Relaxed structures from a DFT study of the aqueous equilibrium [Fe(NH2OH)(H2O)5]³⁺ ⇌ [Fe(NH2O)(H2O)5]²⁺ + H⁺; ligand, in any protonation state: hydroxylamine

They can include metastable forms and fragments. Learned potentials proposed many of the starting structures.

A dissolved species (1 Fe, 13 H, 1 N and 6 O atoms, charge +3, sextet), relaxed in B3LYP-D4 in a continuum of water:
21
pbc="F F F"
Fe 0.018 -0.2 -0.259
N -0.256 2.341 1.167
O -0.038 1.688 -0.03
H -1.049 2.997 1.069
H -0.471 1.663 1.924
O 0.027 -2.287 -0.331
O -1.981 -0.325 -0.728
O -0.47 -0.4 1.771
O 2.021 -0.302 0.19
O 0.462 -0.136 -2.259
H 0.584 2.883 1.433
H 0.157 -2.771 0.503
H 0.609 -2.706 -0.989
H -2.408 0.45 -1.133
H -2.303 -1.112 -1.201
H -1.332 -0.801 1.98
H 0.187 -0.821 2.354
H 2.575 0.482 0.033
H 2.532 -1.081 -0.091
H 1.333 0.203 -2.53
H -0.196 0.236 -2.872

A dissolved species (1 Fe, 15 H, 1 N and 7 O atoms, charge +3, sextet), relaxed in B3LYP-D4 in a continuum of water:
24
pbc="F F F"
Fe -0.348 -0.145 -0.014
N 1.421 1.612 1.479
O 0.187 0.993 1.458
H 1.583 2.018 2.413
H 1.467 2.362 0.768
O 1.793 -0.686 0.049
O -0.55 -2.125 0.674
O -2.049 0.551 -1.054
O -0.267 -1.256 -1.853
O 0.623 1.422 -1.188
O -2.075 -0.08 1.407
H 2.169 0.926 1.26
H 2.245 -0.728 -0.811
H 2.013 -1.515 0.506
H -0.601 -2.252 1.637
H 0.064 -2.802 0.339
H -2.585 1.225 -0.602
H -1.939 0.849 -1.973
H 0.441 -1.92 -1.914
H -0.198 -0.723 -2.663
H 1.148 1.124 -1.95
H 0.029 2.112 -1.53
H -1.811 -0.217 2.333
H -2.76 -0.747 1.23

A dissolved species (1 Fe, 13 H, 1 N and 6 O atoms, charge +3, sextet), relaxed in B3LYP-D4 in a continuum of water:
21
pbc="F F F"
Fe 0.126 -0.377 0.056
N -1.268 1.728 1.532
O -0.836 0.418 1.493
H -0.995 2.234 0.667
H -0.852 2.211 2.347
O -1.592 -0.98 -0.902
O 0.267 -2.19 0.988
O 0.04 1.452 -0.962
O 1.952 0.162 0.834
O 1.204 -1.123 -1.574
H -2.297 1.758 1.626
H -1.566 -1.126 -1.864
H -2.42 -0.509 -0.704
H 1.148 -2.54 1.21
H -0.267 -2.934 0.659
H -0.48 1.488 -1.784
H 0.881 1.911 -1.138
H 2.721 0.244 0.243
H 1.989 0.9 1.466
H 1.126 -0.653 -2.423
H 1.118 -2.072 -1.771

A dissolved species (1 Fe, 13 H, 1 N and 6 O atoms, charge +3, sextet), relaxed in B3LYP-D4 in a continuum of water:
21
pbc="F F F"
Fe 0.064 0.211 -0.329
N -1.529 0.399 2.115
O -1.102 1.001 0.949
H -1.23 0.959 2.931
H -1.137 -0.559 2.202
O -1.487 -0.57 -1.427
O 0.115 -1.527 0.836
O 0.08 1.86 -1.538
O 1.755 0.891 0.625
O 1.326 -0.784 -1.673
H -2.561 0.339 2.122
H -1.33 -1.349 -1.99
H -2.348 -0.696 -0.99
H 0.972 -1.778 1.226
H -0.272 -2.336 0.457
H -0.292 1.786 -2.435
H 0.898 2.383 -1.607
H 1.698 1.117 1.57
H 2.597 0.423 0.488
H 1.845 -1.534 -1.335
H 1.937 -0.237 -2.198

A dissolved species (1 Fe, 13 H, 1 N and 6 O atoms, charge +3, sextet), relaxed in B3LYP-D4 in a continuum of water:
21
pbc="F F F"
Fe -0.001 0.394 0.132
N -0.843 -1.478 -1.952
O -0.753 -0.168 -1.524
H -0.45 -2.126 -1.242
H -0.323 -1.596 -2.838
O 1.887 0.597 -0.656
O 0.82 0.894 1.99
O 0.398 -1.611 0.582
O -1.786 0.26 1.142
O -0.354 2.384 -0.2
H -1.832 -1.726 -2.12
H 2.659 0.535 -0.066
H 2.103 0.107 -1.469
H 1.198 1.786 2.079
H 1.454 0.278 2.396
H -0.061 -1.994 1.351
H 1.331 -1.885 0.643
H -1.776 0.147 2.109
H -2.491 -0.31 0.788
H -1.277 2.695 -0.197
H 0.096 2.819 -0.946

A dissolved species (1 Fe, 13 H, 1 N and 6 O atoms, charge +3, sextet), relaxed in B3LYP-D4 in a continuum of water:
21
pbc="F F F"
Fe -0.318 0.002 0.274
N 0.501 -0.47 -2.492
O -0.502 -0.521 -1.546
H 0.197 0.105 -3.296
H 1.366 -0.056 -2.091
O 1.664 0.554 -0.137
O 0.304 -1.866 0.86
O -2.24 -0.479 0.786
O -0.92 1.936 -0.084
O 0.017 0.631 2.24
H -0.664 2.64 0.538
H 0.935 0.663 2.559
H -2.521 -1.41 0.739
H 0.841 -1.961 1.666
H 2.373 0.051 0.302
H 0.714 -1.422 -2.835
H 0.68 -2.462 0.188
H -0.51 0.209 2.941
H -0.842 2.298 -0.984
H 1.89 1.497 -0.051
H -2.964 0.06 0.422

A dissolved species (1 Fe, 15 H, 1 N and 7 O atoms, charge +3, sextet), relaxed in B3LYP-D4 in a continuum of water:
24
pbc="F F F"
Fe -0.348 -0.143 -0.021
N 1.422 1.598 1.495
O 0.18 0.995 1.451
H 1.641 1.859 2.469
H 1.44 2.449 0.91
O 1.802 -0.677 0.044
O -0.532 -2.117 0.692
O -2.041 0.562 -1.073
O -0.272 -1.281 -1.842
O 0.636 1.399 -1.203
O -2.087 -0.08 1.384
H 2.146 0.942 1.138
H 2.263 -0.705 -0.812
H 2.034 -1.503 0.501
H -0.577 -2.235 1.656
H 0.086 -2.791 0.359
H -2.589 1.215 -0.606
H -1.904 0.905 -1.973
H 0.479 -1.892 -1.931
H -0.299 -0.774 -2.671
H 1.049 1.092 -2.029
H 0.063 2.143 -1.456
H -1.828 -0.206 2.312
H -2.764 -0.755 1.207

A dissolved species (1 Fe, 15 H, 1 N and 7 O atoms, charge +3, sextet), relaxed in B3LYP-D4 in a continuum of water:
24
pbc="F F F"
Fe -0.343 -0.154 -0.008
N 1.414 1.628 1.467
O 0.19 0.988 1.462
H 1.462 2.265 2.276
H 1.54 2.168 0.591
O 1.786 -0.697 0.049
O -0.559 -2.139 0.66
O -2.042 0.56 -1.037
O -0.271 -1.245 -1.861
O 0.631 1.427 -1.178
O -2.066 -0.095 1.421
H 2.186 0.941 1.522
H 2.233 -0.748 -0.813
H 2.004 -1.525 0.51
H -0.613 -2.276 1.621
H 0.05 -2.817 0.319
H -2.573 1.236 -0.581
H -1.939 0.857 -1.957
H 0.428 -1.918 -1.927
H -0.186 -0.701 -2.662
H 1.185 1.135 -1.922
H 0.035 2.104 -1.541
H -1.799 -0.234 2.345
H -2.752 -0.76 1.244

A dissolved species with 12 outer waters (1 Fe, 37 H, 1 N and 18 O atoms, charge +3, sextet), relaxed in B3LYP-D4 in a continuum of water:
57
pbc="F F F"
Fe -0.349 0.165 -0.52
N -1.017 2.679 0.828
O -0.343 2.114 -0.253
H -1.992 2.901 0.533
H -1.059 1.994 1.603
O -0.481 -1.852 -0.868
O -2.333 0.246 -1.076
O -0.876 -0.05 1.449
O 1.609 0.004 -0.012
O 0.167 0.424 -2.495
H -0.509 3.549 1.133
H -0.66 -2.479 -0.116
H 0.258 -2.247 -1.416
H -2.839 1.077 -0.888
H -2.939 -0.522 -0.913
H -1.669 -0.615 1.664
H -0.145 -0.297 2.099
H 2.274 0.685 -0.307
H 2.08 -0.875 0.04
H 1.132 0.475 -2.797
H -0.34 1.075 -3.005
O 1.57 -2.9 -2.182
H 2.19 -2.775 -1.426
H 1.889 -2.3 -2.874
O 1.46 -3.252 2.292
H 0.555 -3.468 1.952
H 1.722 -3.986 2.867
O 0.521 4.976 1.299
H 1.127 4.944 2.056
H 1.077 4.774 0.514
O 3.362 1.795 -0.935
H 2.866 2.653 -0.965
H 4.205 1.967 -0.489
O -4.042 -1.784 -0.541
H -4.973 -1.576 -0.721
H -3.872 -2.623 -0.999
O 2.862 -2.341 0.166
H 3.814 -2.301 0.342
H 2.447 -2.767 0.96
O 1.618 3.852 -1.012
H 1.479 4.289 -1.866
H 0.863 3.223 -0.901
O 2.651 0.579 -3.273
H 3.06 -0.292 -3.393
H 3.093 0.975 -2.485
O -2.897 -1.721 1.94
H -3.474 -1.75 1.14
H -3.481 -1.659 2.711
O 0.97 -0.714 3.191
H 1.233 -1.635 2.948
H 1.77 -0.181 3.066
O -3.518 2.618 -0.499
H -3.638 3.2 -1.267
H -4.375 2.614 -0.045
O -1 -3.51 1.187
H -1.369 -4.374 0.95
H -1.735 -3.002 1.61

A dissolved species (1 Fe, 12 H, 1 N and 6 O atoms, charge +2, sextet), relaxed in B3LYP-D4 in a continuum of water:
20
pbc="F F F"
Fe 0.11 0.069 0.119
N -1.794 0.156 -2.222
O -1.046 0.858 -1.453
H -1.847 -0.858 -2.073
H -2.326 0.636 -2.953
O 1.758 -0.259 -1.207
O -1.521 0.289 1.488
O 1.274 -0.81 1.704
O 0.772 2.05 0.531
O -0.68 -1.849 -0.445
H 1.872 0.332 -1.969
H 2.646 -0.402 -0.842
H -1.349 0.257 2.443
H -2.154 1.013 1.354
H 1.047 -0.573 2.618
H 2.241 -0.739 1.647
H 1.716 2.233 0.388
H 0.563 2.407 1.41
H -0.041 -2.515 -0.749
H -1.241 -2.296 0.21

A dissolved species (1 Fe, 12 H, 1 N and 6 O atoms, charge +2, sextet), relaxed in B3LYP-D4 in a continuum of water:
20
pbc="F F F"
Fe 0.137 0.11 -0.023
N -1.872 -1.494 1.56
O -0.864 -0.706 1.64
H -2.21 -1.775 0.633
H -2.284 -1.845 2.429
O -1.23 -1.024 -1.233
O 1.489 -1.55 -0.073
O -1.227 1.759 -0.089
O 1.119 0.904 -1.766
O 1.404 1.141 1.342
H -1.829 -0.522 -1.81
H -0.841 -1.719 -1.789
H 2.331 -1.469 -0.548
H 1.693 -2.01 0.757
H -1.636 2.066 0.736
H -0.986 2.56 -0.582
H 1.098 1.865 -1.904
H 2.037 0.635 -1.928
H 2.358 0.968 1.27
H 1.314 2.108 1.378

A dissolved species (1 Fe, 12 H, 1 N and 6 O atoms, charge +2, sextet), relaxed in B3LYP-D4 in a continuum of water:
20
pbc="F F F"
Fe -0.051 0.143 0.304
N 0.36 1.113 -2.524
O 0.166 1.478 -1.31
H 0.442 0.112 -2.734
H 0.481 1.838 -3.236
O -2.162 0.007 -0.045
O -0.269 -1.224 1.952
O 0.288 -1.432 -1.125
O -0.376 1.835 1.547
O 2.044 0.238 0.735
H -2.616 -0.842 0.082
H -2.507 0.372 -0.876
H -1.032 -1.825 1.954
H 0.495 -1.767 2.205
H -0.435 -2.068 -1.255
H 1.092 -1.963 -1.002
H 0.22 1.947 2.306
H -1.275 1.95 1.896
H 2.504 -0.559 1.045
H 2.632 0.647 0.08

A dissolved species (1 Fe, 12 H, 1 N and 6 O atoms, charge +2, sextet), relaxed in B3LYP-D4 in a continuum of water:
20
pbc="F F F"
Fe -0.009 0.039 -0.189
N 1.342 1.13 2.266
O 1.335 1.134 0.984
H 2.036 1.705 2.75
H 0.649 0.562 2.766
O -0.882 -0.683 1.625
O -1.491 -1.105 -1.345
O -1.397 1.669 -0.155
O 0.86 0.777 -1.972
O 1.31 -1.647 -0.185
H -1.058 2.578 -0.154
H -1.806 -0.444 1.807
H 0.297 1.302 -2.565
H -1.196 -1.37 -2.232
H 1.324 0.139 -2.54
H 1.143 -2.382 -0.796
H -0.804 -1.632 1.819
H -2.145 1.661 -0.774
H -1.775 -1.93 -0.918
H 2.27 -1.502 -0.192

A dissolved species (1 Fe, 12 H, 1 N and 6 O atoms, charge +2, sextet), relaxed in B3LYP-D4 in a continuum of water:
20
pbc="F F F"
Fe -0.313 0.063 0.105
N 1.782 1.576 -1.457
O 0.601 1.633 -0.962
H 2.132 2.388 -1.973
H 2.321 0.708 -1.36
O -1.241 -1.533 1.204
O 1.483 -1.062 -0.277
O 0.52 0.79 1.94
O -1.206 -0.719 -1.675
O -1.993 1.343 0.359
H -0.855 -0.444 -2.537
H 0.715 0.164 2.656
H 2.009 -1.339 0.492
H -1.434 -2.365 0.743
H -2.094 1.746 1.237
H 1.282 1.389 1.893
H -1.381 -1.672 -1.748
H 1.394 -1.851 -0.837
H -0.859 -1.786 2.06
H -2.864 0.972 0.137

A dissolved species (1 Fe, 12 H, 1 N and 6 O atoms, charge +2, sextet), relaxed in B3LYP-D4 in a continuum of water:
20
pbc="F F F"
Fe 0.235 0.122 -0.071
N -2.019 -1.651 -0.051
O -1.675 -0.309 -0.015
H -1.155 -2.229 -0.149
H -2.51 -1.921 0.817
O 0.28 0.628 -2.13
O 0.654 -1.673 -0.3
O -0.378 2.157 0.188
O 2.224 0.908 -0.099
O 0.552 0.118 2.03
H 1.548 -2.018 -0.152
H -0.354 1.314 -2.402
H -1.171 2.314 0.727
H 2.718 0.794 -0.929
H 0.405 -0.74 2.463
H 0.034 0.767 2.536
H 2.812 0.603 0.612
H -2.646 -1.84 -0.849
H 0.149 -0.118 -2.739
H 0.297 2.776 0.513

A dissolved species (1 Fe, 12 H, 1 N and 6 O atoms, charge +2, sextet), relaxed in B3LYP-D4 in a continuum of water:
20
pbc="F F F"
Fe 0.077 0.109 0.029
N -0.388 -2.47 -1.14
O -0.422 -1.113 -1.418
H -0.061 -2.618 -0.159
H 0.254 -2.955 -1.786
O 2.056 0.409 -0.665
O -0.412 1.668 -1.354
O 0.476 -1.329 1.133
O 0.553 1.695 1.396
O -1.901 0.371 0.755
H 1.476 1.737 1.698
H -2.065 0.04 1.654
H 0.613 -1.23 2.088
H -1.188 1.52 -1.921
H 2.27 1.305 -0.977
H -1.328 -2.884 -1.247
H -0.52 2.558 -0.978
H -2.253 1.277 0.733
H 0.004 1.745 2.197
H 2.759 0.166 -0.038

A dissolved species with 12 outer waters (1 Fe, 36 H, 1 N and 18 O atoms, charge +2, sextet), relaxed in B3LYP-D4 in a continuum of water:
56
pbc="F F F"
Fe -0.269 -0.706 0.123
N -1.916 -1.504 -2.278
O -1.313 -0.517 -1.718
H -1.798 -2.434 -1.858
H -2.343 -1.354 -3.195
O 1.658 -0.769 -0.907
O -2.118 -0.651 1.228
O 0.797 -0.933 2.021
O -0.063 1.414 0.281
O -0.542 -2.779 -0.161
H 1.768 -0.044 -1.577
H 2.37 -0.617 -0.245
H -1.93 -0.485 2.175
H -2.726 0.079 0.957
H 0.311 -0.424 2.716
H 1.704 -0.552 1.942
H 0.855 1.784 0.302
H -0.578 1.864 1
H 0.232 -3.222 -0.59
H -0.839 -3.342 0.606
O 1.928 1.4 -2.498
H 1.025 1.742 -2.665
H 2.414 1.426 -3.357
O -1.271 -4.274 1.934
H -0.542 -4.004 2.55
H -2.087 -3.952 2.347
O 0.838 -3.345 3.387
H 1.646 -3.845 3.197
H 0.927 -2.504 2.879
O 3.289 1.46 -4.879
H 4.112 1.974 -4.841
H 3.568 0.578 -5.173
O 3.216 0.027 1.234
H 3.152 0.955 0.908
H 4.132 -0.116 1.511
O 2.486 2.324 -0.003
H 2.709 3.263 0.085
H 2.446 2.13 -0.973
O -3.478 2.807 -1.725
H -2.533 2.689 -1.989
H -3.601 3.764 -1.642
O -1.646 2.51 2.178
H -1.656 3.464 2.347
H -2.493 2.293 1.714
O -3.673 1.534 0.661
H -4.605 1.512 0.923
H -3.643 1.998 -0.219
O -0.834 2.149 -2.293
H -1.104 1.226 -2.471
H -0.581 2.085 -1.344
O 1.677 -3.453 -1.568
H 1.858 -2.493 -1.441
H 2.405 -3.911 -1.119
O -0.998 0.294 3.623
H -1.123 0.282 4.583
H -1.219 1.204 3.314
